Relaxed surfaces of Be2Zn2SiNi4 (I4mm)

Miller indices refer to the conventional cell with roughly a = 2.6 Å, c = 26.7 Å. A slab's termination, or an adsorbate's site, needn't be the most stable one. Unless it was free, the lattice is the bulk crystal's, which may come from another functional.

A (001) slab (4 Be, 8 Ni, 2 Si and 4 Zn atoms, net moment 0.3 μB), relaxed in r2SCAN with the first 12 atoms held:
18
Lattice="2.7184 0 0 0 2.7184 0 0 0 37.823" pbc="T T F"
Ni 0 0 11.317
Be 1.359 1.359 12.666
Ni 0 0 13.859
Zn 1.359 1.359 15.454
Ni 0 0 17.059
Be 1.359 1.359 18.144
Zn 0 0 19.679
Ni 1.359 1.359 21.367
Si 0 0 22.673
Ni 1.359 1.359 24.005
Be 0 0 25.354
Ni 1.359 1.359 26.548
Zn 1.359 1.359 6.975
Ni 0 0 8.622
Si 1.359 1.359 9.962
Zn 0 0 28.14
Ni 1.359 1.359 29.788
Be 0 0 30.777

A (108) slab (24 Be, 48 Ni, 12 Si and 24 Zn atoms), relaxed in r2SCAN with the first 36 atoms held:
108
Lattice="2.7184 0 0 0 35.2499 0 0 0 24.0832" pbc="T T F"
Ni 1.359 1.626 10.904
Be 0 7.541 10.943
Ni 0 19.251 10.904
Be 1.359 25.166 10.943
Zn 0 3.718 11.033
Zn 1.359 9.589 11.029
Zn 1.359 21.343 11.033
Zn 0 27.214 11.029
Ni 0 15.534 11.096
Be 1.359 17.448 11.054
Ni 1.359 33.159 11.096
Be 0 35.073 11.054
Ni 1.359 5.816 11.168
Ni 0 11.748 11.222
Si 1.359 13.631 11.15
Ni 0 23.441 11.168
Ni 1.359 29.373 11.222
Si 0 31.256 11.15
Be 0 5.654 12.9
Ni 0 17.364 12.861
Be 1.359 23.279 12.9
Ni 1.359 34.989 12.861
Zn 0 1.831 12.99
Zn 1.359 7.702 12.986
Be 1.359 15.561 13.011
Zn 1.359 19.456 12.99
Zn 0 25.327 12.986
Be 0 33.186 13.011
Ni 1.359 3.929 13.125
Si 1.359 11.745 13.107
Ni 0 13.647 13.053
Ni 0 21.554 13.125
Si 0 29.37 13.107
Ni 1.359 31.272 13.053
Ni 0 9.861 13.179
Ni 1.359 27.486 13.179
Zn 0 7.426 7.01
Be 0 11.235 7.007
Zn 1.359 13.353 7.008
Zn 1.359 25.051 7.01
Be 1.359 28.86 7.007
Zn 0 30.978 7.008
Si 1.359 17.397 7.115
Si 0 35.022 7.115
Be 0 3.483 7.207
Ni 1.359 5.294 7.164
Be 1.359 21.108 7.207
Ni 0 22.919 7.164
Ni 1.359 1.612 7.306
Ni 1.359 9.519 7.321
Ni 0 15.513 7.307
Ni 0 19.237 7.306
Ni 0 27.144 7.321
Ni 1.359 33.138 7.307
Ni 1.359 3.469 8.986
Be 0 9.413 8.999
Ni 0 21.094 8.986
Be 1.359 27.038 8.999
Be 0 1.654 9.085
Zn 0 5.586 9.118
Zn 1.359 11.475 9.055
Si 1.359 15.51 9.144
Be 1.359 19.279 9.085
Zn 1.359 23.211 9.118
Zn 0 29.1 9.055
Si 0 33.135 9.144
Ni 1.359 7.67 9.211
Ni 0 17.388 9.2
Ni 0 25.295 9.211
Ni 1.359 35.013 9.2
Ni 0 13.624 9.267
Ni 1.359 31.249 9.267
Ni 0 15.502 14.824
Ni 1.359 33.127 14.824
Be 0 3.796 14.891
Zn 1.359 5.828 14.931
Be 1.359 13.665 14.926
Zn 1.359 17.578 14.893
Be 1.359 21.421 14.891
Zn 0 23.453 14.931
Be 0 31.29 14.926
Zn 0 35.203 14.893
Ni 0 11.733 15
Ni 1.359 29.358 15
Ni 1.359 2.083 15.079
Ni 0 7.953 15.1
Si 1.359 9.814 15.1
Ni 0 19.708 15.079
Ni 1.359 25.578 15.1
Si 0 27.438 15.1
Ni 0 13.633 16.653
Ni 1.359 31.258 16.653
Be 0 1.899 16.817
Be 1.359 19.524 16.817
Ni 1.359 0.147 16.852
Ni 0 9.903 16.931
Be 1.359 11.84 16.855
Ni 0 17.772 16.852
Ni 1.359 27.528 16.931
Be 0 29.465 16.855
Zn 1.359 4.022 17.032
Ni 0 6.126 16.969
Zn 1.359 15.688 17.023
Zn 0 21.647 17.032
Ni 1.359 23.751 16.969
Zn 0 33.312 17.023
Si 1.359 7.978 17.137
Si 0 25.603 17.137

A (106) slab (20 Be, 40 Ni, 10 Si and 20 Zn atoms), relaxed in r2SCAN with the first 32 atoms held:
90
Lattice="2.7184 0 0 0 31.7189 0 0 0 24.4831" pbc="T T F"
Be 1.359 15.853 10.277
Be 0 31.712 10.277
Ni 0 14.169 10.713
Ni 1.359 30.028 10.713
Zn 1.359 12.07 10.838
Zn 0 27.929 10.838
Ni 0 9.978 10.968
Ni 1.359 25.838 10.968
Be 1.359 8.208 11.34
Be 0 24.067 11.34
Ni 0 6.313 11.618
Ni 1.359 22.173 11.618
Si 1.359 4.432 11.906
Si 0 20.292 11.906
Ni 0 2.572 12.21
Ni 1.359 18.431 12.21
Zn 1.359 0.406 12.285
Zn 0 16.265 12.285
Be 1.359 14.222 12.452
Be 0 30.082 12.452
Ni 0 12.538 12.888
Ni 1.359 28.398 12.888
Zn 1.359 10.439 13.013
Zn 0 26.299 13.013
Ni 0 8.348 13.143
Ni 1.359 24.207 13.143
Be 1.359 6.577 13.515
Be 0 22.437 13.515
Ni 0 4.682 13.793
Ni 1.359 20.542 13.793
Si 1.359 2.801 14.081
Si 0 18.661 14.081
Be 1.359 11.182 7.29
Be 0 27.042 7.29
Si 1.359 7.641 7.435
Ni 0 9.483 7.446
Si 0 23.5 7.435
Ni 1.359 25.342 7.446
Zn 1.359 3.662 7.821
Zn 0 19.521 7.821
Ni 0 5.814 7.863
Ni 1.359 21.673 7.863
Be 0 1.606 8.065
Be 1.359 17.465 8.065
Zn 1.359 13.746 8.516
Zn 0 29.606 8.516
Ni 0 15.817 8.598
Ni 1.359 31.677 8.598
Ni 0 11.665 8.85
Ni 1.359 27.524 8.85
Be 1.359 9.818 9.183
Be 0 25.678 9.183
Ni 0 7.922 9.512
Ni 1.359 23.782 9.512
Si 1.359 6.053 9.686
Si 0 21.912 9.686
Ni 0 4.2 10.045
Ni 1.359 20.06 10.045
Zn 1.359 2.051 10.089
Zn 0 17.91 10.089
Ni 0 0.96 14.356
Zn 0 14.672 14.449
Ni 1.359 16.82 14.356
Zn 1.359 30.532 14.449
Be 1.359 12.655 14.654
Be 0 28.515 14.654
Ni 0 10.973 15.048
Ni 1.359 26.833 15.048
Zn 1.359 8.842 15.132
Zn 0 24.701 15.132
Ni 0 6.767 15.294
Ni 1.359 22.626 15.294
Be 1.359 4.938 15.565
Be 0 20.798 15.565
Ni 0 3.027 15.972
Ni 1.359 18.887 15.972
Si 1.359 1.145 16.359
Ni 1.359 15.167 16.446
Si 0 17.005 16.359
Ni 0 31.026 16.446
Be 1.359 11.004 16.79
Zn 0 13.106 16.76
Be 0 26.864 16.79
Zn 1.359 28.966 16.76
Ni 0 9.284 17.057
Ni 1.359 25.143 17.057
Ni 0 5.178 17.21
Ni 1.359 21.037 17.21
Zn 1.359 7.241 17.428
Zn 0 23.1 17.428
